Relaxed point defects in Sc6Hf2N7 (P4332)

Each is one defect in a periodic cell, named by the atoms that it adds and removes. Nearby atoms may have rearranged, and its site needn't be the most stable one. Unless it was free, the lattice is the bulk crystal's, which may come from another functional.

O in place of one N atom (Hf8N27OSc24), relaxed in r2SCAN:
60
Lattice="9.0261 0 0 0 9.0261 0 0 0 9.0261" pbc="T T T"
Sc 1.152 7.881 1.047
O 1.128 1.128 1.128
N 5.641 1.121 1.135
Sc 1.209 3.402 1.105
N 3.378 3.387 1.141
Sc 5.559 3.368 1.106
N 1.135 5.641 1.121
Hf 3.373 5.662 1.145
N 5.632 5.651 1.128
N 3.382 7.9 1.128
Hf 5.621 7.91 1.112
N 7.895 7.905 1.116
Sc 7.881 1.047 1.152
Sc 3.402 1.105 1.209
Sc 7.915 5.724 1.15
Sc 5.663 5.62 3.307
N 3.387 1.141 3.378
Hf 5.662 1.145 3.373
N 7.9 1.128 3.382
Sc 1.105 1.209 3.402
N 1.141 3.378 3.387
Hf 3.404 3.404 3.404
N 5.633 3.378 3.385
Sc 1.106 5.559 3.368
N 3.385 5.633 3.378
N 7.899 5.641 3.384
Sc 3.465 7.873 3.407
N 5.641 7.909 3.374
Sc 7.818 7.875 3.409
Sc 7.873 3.407 3.465
N 1.121 1.135 5.641
Sc 3.368 1.106 5.559
N 5.651 1.128 5.632
Hf 7.91 1.112 5.621
N 3.378 3.385 5.633
N 7.909 3.374 5.641
Sc 3.307 5.663 5.62
Sc 7.976 5.663 5.62
N 3.384 7.899 5.641
N 7.898 7.905 5.65
Sc 5.62 3.307 5.663
Hf 1.145 3.373 5.662
N 1.128 5.632 5.651
Sc 1.15 7.915 5.724
Sc 5.62 7.976 5.663
Sc 7.875 3.409 7.818
N 7.905 1.116 7.895
Sc 1.047 1.152 7.881
Sc 5.724 1.15 7.915
N 1.128 3.382 7.9
N 5.641 3.384 7.899
Sc 3.407 3.465 7.873
Hf 1.112 5.621 7.91
N 3.374 5.641 7.909
N 7.905 5.65 7.898
Sc 3.409 7.818 7.875
N 1.116 7.895 7.905
N 5.65 7.898 7.905
Hf 7.879 7.879 7.879
Sc 5.663 5.62 7.976
